Relaxed structures: P-62m TaN(10-11) on C2/c Pd5B2(100)

2 cells of TaN(10-11) on 2 of Pd5B2(100), with [1-210] along [010]; the film is strained by +2.3% and −4.4% in the plane and +1.0% along its normal. The learned potential PET-MAD placed the film on the substrate, for up to three pairs of terminations. DFT then relaxed up to 6 Å on each side of the interface, with the rest of the substrate held and the rest of the film rigid, and the same atoms of each slab alone.

The interface (16 B, 30 N, 40 Pd and 30 Ta atoms), relaxed in r2SCAN+rVV10:
116
Lattice="4.9627 0 0 0 10.9538 0 0 0 38.4" pbc="T T F"
Pd 3.024 1.745 7.017
Pd 1.935 4.484 7.016
Pd 3.024 7.222 7.017
Pd 1.935 9.96 7.016
B 1.202 0.889 7.478
B 3.755 3.627 7.476
B 1.202 6.366 7.478
B 3.755 9.104 7.476
Pd 0.412 2.589 8.301
Pd 4.547 5.327 8.303
Pd 0.412 8.066 8.301
Pd 4.547 10.803 8.303
Pd 2.072 0.629 9.462
Pd 2.886 3.368 9.461
Pd 2.072 6.106 9.462
Pd 2.886 8.845 9.461
B 1.472 2.201 10.746
B 3.487 4.939 10.744
B 1.472 7.677 10.746
B 3.487 10.416 10.744
Pd 4.492 1.368 10.855
Pd 0.468 4.106 10.856
Pd 4.492 6.845 10.855
Pd 0.468 9.583 10.856
Pd 2.134 0.573 12.127
Pd 2.829 3.311 12.127
Pd 2.134 6.05 12.127
Pd 2.829 8.788 12.127
Pd 0.39 8.046 13.128
Pd 0.365 2.538 13.221
Pd 4.583 5.274 13.182
Pd 4.542 10.778 13.208
B 1.471 4.356 13.53
B 3.527 7.098 13.542
B 1.436 9.844 13.544
B 3.478 1.626 13.647
Pd 2.251 0.241 14.886
Pd 2.487 2.957 14.936
Pd 2.413 5.656 14.883
Pd 2.536 8.403 14.856
Pd 4.902 6.953 15.522
Pd 4.677 1.487 15.744
Pd 0.069 4.181 15.695
Pd 0.01 9.69 15.656
B 1.332 5.562 16.621
B 3.699 8.28 16.613
B 1.08 0.229 16.679
B 3.526 3.102 16.736
Pd 2.44 9.777 17.476
Pd 2.398 7.033 17.616
Pd 2.313 1.603 17.653
Pd 4.799 5.785 17.941
Pd 2.334 4.298 18.193
Pd 0.072 8.484 18.197
Pd 4.783 0.139 18.329
Pd 4.761 2.899 18.337
N 2.808 0.789 19.756
N 0.256 6.306 19.89
Ta 1.825 10.03 20.163
Ta 4.293 4.581 20.295
Ta 1.878 2.402 20.536
Ta 4.309 7.897 20.647
N 4.868 2.487 20.675
N 2.334 7.972 20.691
Ta 4.329 0.444 21.065
Ta 1.84 5.921 21.054
N 2.759 3.942 21.612
N 0.29 9.463 21.584
N 2.797 10.306 22.114
N 0.311 4.827 22.166
Ta 4.322 2.959 22.689
Ta 1.838 8.463 22.675
Ta 1.868 0.868 23.09
N 4.834 0.887 23.116
N 2.34 6.364 23.108
Ta 4.337 6.354 23.127
Ta 1.838 4.275 23.508
Ta 4.319 9.762 23.496
N 2.785 2.405 24.06
N 0.308 7.893 24.068
N 0.31 3.245 24.601
N 2.793 8.726 24.596
Ta 4.315 1.377 25.142
Ta 1.833 6.86 25.14
N 2.344 4.774 25.556
Ta 4.344 4.778 25.559
Ta 1.863 10.255 25.559
N 4.826 10.251 25.556
Ta 1.837 2.685 25.968
Ta 4.319 8.162 25.968
N 2.779 0.829 26.527
N 0.298 6.306 26.527
N 0.298 1.657 27.054
N 2.779 7.134 27.054
Ta 1.833 5.281 27.617
Ta 4.314 10.758 27.617
N 2.346 3.193 28.017
Ta 4.343 3.165 28.049
Ta 1.861 8.642 28.049
N 4.827 8.67 28.017
Ta 1.833 1.12 28.44
Ta 4.315 6.597 28.44
N 0.293 4.736 28.983
N 2.774 10.213 28.983
N 0.27 0.115 29.521
N 2.752 5.592 29.521
Ta 1.856 3.597 30.066
Ta 4.338 9.074 30.066
Ta 4.366 1.744 30.489
Ta 1.885 7.221 30.489
N 2.385 1.533 30.57
N 4.866 7.01 30.57
Ta 4.332 4.926 30.77
Ta 1.851 10.403 30.77
N 0.283 3.284 31.392
N 2.764 8.761 31.392

The strained slab of P-62m TaN(10-11) alone (30 N and 30 Ta atoms), relaxed in r2SCAN+rVV10:
60
Lattice="4.9627 0 0 0 10.9538 0 0 0 25.6" pbc="T T F"
N 2.735 0.823 6.995
N 0.253 6.3 6.995
Ta 4.305 4.656 7.567
Ta 1.823 10.133 7.567
N 4.819 2.527 7.848
N 2.337 8.004 7.849
Ta 1.844 2.365 7.901
Ta 4.325 7.842 7.901
Ta 4.317 0.459 8.269
Ta 1.836 5.936 8.269
N 2.737 3.959 8.867
N 0.256 9.436 8.867
N 0.277 4.84 9.379
N 2.758 10.317 9.379
Ta 4.287 2.964 9.914
Ta 1.806 8.441 9.914
Ta 1.817 0.888 10.34
N 4.781 0.883 10.342
N 2.3 6.36 10.342
Ta 4.298 6.365 10.34
Ta 1.803 4.291 10.747
Ta 4.285 9.768 10.747
N 2.754 2.423 11.304
N 0.273 7.9 11.304
N 0.276 3.252 11.833
N 2.757 8.729 11.833
Ta 4.277 1.384 12.378
Ta 1.796 6.861 12.378
N 2.308 4.778 12.796
Ta 4.308 4.781 12.799
Ta 1.826 10.258 12.799
N 4.789 10.255 12.796
Ta 1.8 2.688 13.207
Ta 4.282 8.165 13.207
N 2.742 0.832 13.766
N 0.261 6.309 13.766
N 0.261 1.66 14.293
N 2.743 7.137 14.293
Ta 1.796 5.285 14.856
Ta 4.277 10.761 14.856
N 2.309 3.196 15.257
Ta 4.306 3.168 15.288
Ta 1.825 8.645 15.288
N 4.79 8.673 15.257
Ta 1.797 1.123 15.679
Ta 4.278 6.6 15.679
N 0.256 4.739 16.222
N 2.738 10.216 16.222
N 0.234 0.119 16.76
N 2.715 5.596 16.76
Ta 1.82 3.6 17.305
Ta 4.301 9.077 17.305
Ta 4.329 1.747 17.728
Ta 1.848 7.224 17.728
N 2.348 1.536 17.809
N 4.829 7.013 17.809
Ta 4.296 4.93 18.009
Ta 1.815 10.407 18.009
N 0.246 3.287 18.631
N 2.727 8.764 18.631

The interface (16 B, 30 N, 40 Pd and 30 Ta atoms), relaxed in r2SCAN+rVV10:
116
Lattice="4.9627 0 0 0 10.9538 0 0 0 38.4" pbc="T T F"
Pd 0.361 2.635 6.937
Pd 4.597 5.372 6.935
Pd 0.361 8.112 6.937
Pd 4.597 10.849 6.935
Pd 2.892 1.833 8.067
Pd 2.07 4.571 8.066
Pd 2.892 7.31 8.067
Pd 2.07 10.048 8.066
B 0.939 0.979 8.209
B 4.024 3.718 8.21
B 0.939 6.455 8.209
B 4.024 9.195 8.21
Pd 0.321 2.498 9.589
Pd 4.645 5.237 9.588
Pd 0.321 7.975 9.589
Pd 4.645 10.714 9.588
Pd 2.155 0.609 10.504
Pd 2.809 3.349 10.503
Pd 2.155 6.086 10.504
Pd 2.809 8.826 10.503
B 1.47 2.194 11.73
B 3.491 4.932 11.736
B 1.47 7.671 11.73
B 3.491 10.409 11.736
Pd 4.504 1.353 11.985
Pd 0.459 4.092 11.985
Pd 4.504 6.83 11.985
Pd 0.459 9.569 11.985
Pd 2.134 0.573 13.205
Pd 2.829 3.311 13.205
Pd 2.134 6.05 13.205
Pd 2.829 8.788 13.205
Pd 4.501 10.752 14.416
Pd 0.469 2.557 14.468
Pd 4.511 5.25 14.525
Pd 0.437 7.954 14.476
B 1.441 9.862 14.526
B 3.494 1.732 14.585
B 3.455 7.117 14.636
B 1.492 4.453 14.73
Pd 2.107 0.51 15.793
Pd 2.894 3.337 15.886
Pd 2.828 8.709 15.874
Pd 2.101 6.024 16.017
Pd 4.544 1.381 16.891
Pd 0.278 9.553 16.86
Pd 0.498 4.069 17.1
Pd 4.53 6.719 17.144
B 1.113 0.294 17.64
B 3.682 8.428 17.854
Pd 2.002 2.123 18.224
Pd 2.912 10.462 18.195
B 1.196 5.7 18.336
Pd 1.709 7.854 18.324
B 4.132 2.612 18.517
Pd 3.278 4.549 18.478
N 1.53 5.316 19.723
N 4.144 10.74 19.902
Ta 0.518 3.524 20.204
Ta 3.183 9.013 20.36
Ta 3.197 1.398 20.611
Ta 0.643 6.944 20.699
N 1.206 1.494 20.776
N 3.637 6.964 20.806
Ta 3.088 4.975 21.139
Ta 0.704 10.409 21.133
N 4.036 2.994 21.627
N 1.595 8.465 21.689
N 1.594 3.843 22.159
N 4.124 9.315 22.245
Ta 0.661 1.996 22.726
Ta 3.145 7.46 22.783
Ta 0.675 5.362 23.151
N 3.637 5.374 23.183
Ta 3.179 10.839 23.187
N 1.179 10.863 23.186
Ta 3.126 3.302 23.558
Ta 0.67 8.767 23.586
N 4.09 1.435 24.123
N 1.606 6.89 24.141
N 1.613 2.265 24.662
N 4.099 7.735 24.68
Ta 0.656 0.4 25.208
Ta 3.135 5.866 25.218
Ta 0.686 3.793 25.629
N 3.648 3.789 25.626
N 1.167 9.266 25.626
Ta 3.167 9.27 25.629
Ta 3.141 1.7 26.038
Ta 0.66 7.177 26.038
N 1.602 5.321 26.597
N 4.083 10.798 26.597
N 1.602 0.672 27.124
N 4.083 6.149 27.124
Ta 3.136 4.296 27.687
Ta 0.655 9.773 27.687
Ta 0.684 2.18 28.119
N 3.65 2.208 28.087
N 1.168 7.685 28.087
Ta 3.165 7.657 28.119
Ta 3.137 0.135 28.51
Ta 0.656 5.612 28.51
N 1.597 3.751 29.053
N 4.078 9.228 29.053
N 4.056 4.607 29.591
N 1.574 10.084 29.591
Ta 3.16 2.612 30.136
Ta 0.679 8.089 30.136
N 3.689 0.548 30.64
Ta 0.707 0.759 30.559
N 1.207 6.025 30.64
Ta 3.189 6.236 30.559
Ta 0.674 3.942 30.84
Ta 3.155 9.418 30.84
N 1.587 2.299 31.462
N 4.068 7.776 31.462

The interface (16 B, 30 N, 40 Pd and 30 Ta atoms), relaxed in r2SCAN+rVV10:
116
Lattice="4.9627 0 0 0 10.9538 0 0 0 38.4" pbc="T T F"
Pd 2.087 0.616 6.886
Pd 2.853 3.353 6.888
Pd 2.087 6.093 6.886
Pd 2.853 8.83 6.888
Pd 4.535 1.389 8.149
B 1.514 2.244 8.114
B 3.43 4.983 8.109
Pd 4.535 6.866 8.149
B 1.514 7.721 8.114
B 3.43 10.46 8.109
Pd 0.41 4.127 8.152
Pd 0.41 9.604 8.152
Pd 2.144 0.597 9.533
Pd 2.809 3.335 9.535
Pd 2.144 6.073 9.533
Pd 2.809 8.812 9.535
Pd 0.431 2.566 10.669
Pd 4.528 5.304 10.668
Pd 0.431 8.043 10.669
Pd 4.528 10.781 10.668
B 3.497 1.701 11.007
B 1.461 4.441 11.008
B 3.497 7.178 11.007
B 1.461 9.917 11.008
Pd 2.127 0.561 12.204
Pd 2.836 3.299 12.204
Pd 2.127 6.038 12.204
Pd 2.836 8.776 12.204
Pd 4.608 1.381 13.155
Pd 0.355 4.12 13.155
Pd 4.608 6.858 13.155
Pd 0.355 9.597 13.155
B 1.06 0.253 14.31
B 1.047 5.728 14.314
B 3.928 8.472 14.329
B 3.957 3.001 14.359
Pd 2.077 2.13 14.717
Pd 2.936 4.883 14.703
Pd 2.068 7.584 14.741
Pd 2.944 10.359 14.7
Pd 4.658 1.376 15.824
Pd 0.402 4.131 15.813
Pd 0.377 9.57 15.798
Pd 4.647 6.811 15.877
B 1.083 7.895 17.028
B 1.122 2.453 17.067
B 3.97 10.65 17.102
Pd 2.039 0.551 17.247
Pd 3.063 3.295 17.19
Pd 2.943 8.764 17.157
B 4.038 5.199 17.253
Pd 2.086 6.05 17.448
Pd 0.648 4.018 18.436
Pd 0.289 9.464 18.435
Pd 4.579 1.195 18.475
Pd 4.503 6.835 18.566
N 2.08 9.103 19.905
N 4.459 3.467 20.034
Ta 3.492 5.162 20.349
Ta 1.164 10.837 20.413
Ta 1.166 7.539 20.718
Ta 3.585 1.908 20.847
N 4.139 7.355 20.766
N 1.62 1.891 20.894
Ta 3.646 9.414 21.148
Ta 1.088 3.886 21.243
N 2.009 5.89 21.689
N 4.57 0.368 21.779
N 4.518 5.014 22.248
N 2.114 10.499 22.298
Ta 3.59 6.874 22.775
Ta 1.131 1.388 22.871
N 4.117 8.947 23.234
Ta 1.153 8.971 23.23
N 1.623 3.488 23.278
Ta 3.62 3.49 23.271
Ta 1.104 5.568 23.627
Ta 3.619 0.074 23.66
N 4.559 1.956 24.232
N 2.068 7.429 24.188
N 4.551 6.595 24.723
N 2.086 1.119 24.759
Ta 1.121 2.99 25.297
Ta 3.6 8.458 25.274
N 1.631 5.069 25.7
Ta 3.631 5.066 25.703
Ta 1.149 10.542 25.703
N 4.112 10.546 25.7
Ta 3.605 1.681 26.112
Ta 1.124 7.158 26.112
N 4.547 3.538 26.671
N 2.066 9.015 26.671
N 2.066 2.71 27.198
N 4.547 8.187 27.198
Ta 1.119 4.562 27.761
Ta 3.6 10.039 27.761
Ta 1.148 1.202 28.193
N 4.114 1.174 28.161
N 1.632 6.651 28.161
Ta 3.629 6.679 28.193
Ta 3.601 3.247 28.584
Ta 1.12 8.723 28.584
N 4.542 5.108 29.127
N 2.061 10.585 29.127
N 2.038 4.251 29.665
N 4.519 9.728 29.665
Ta 3.624 0.769 30.21
Ta 1.143 6.246 30.21
Ta 1.171 2.623 30.633
Ta 3.652 8.1 30.633
N 4.152 2.834 30.714
N 1.671 8.311 30.714
Ta 3.619 4.917 30.914
Ta 1.138 10.394 30.914
N 2.051 1.083 31.536
N 4.532 6.559 31.536
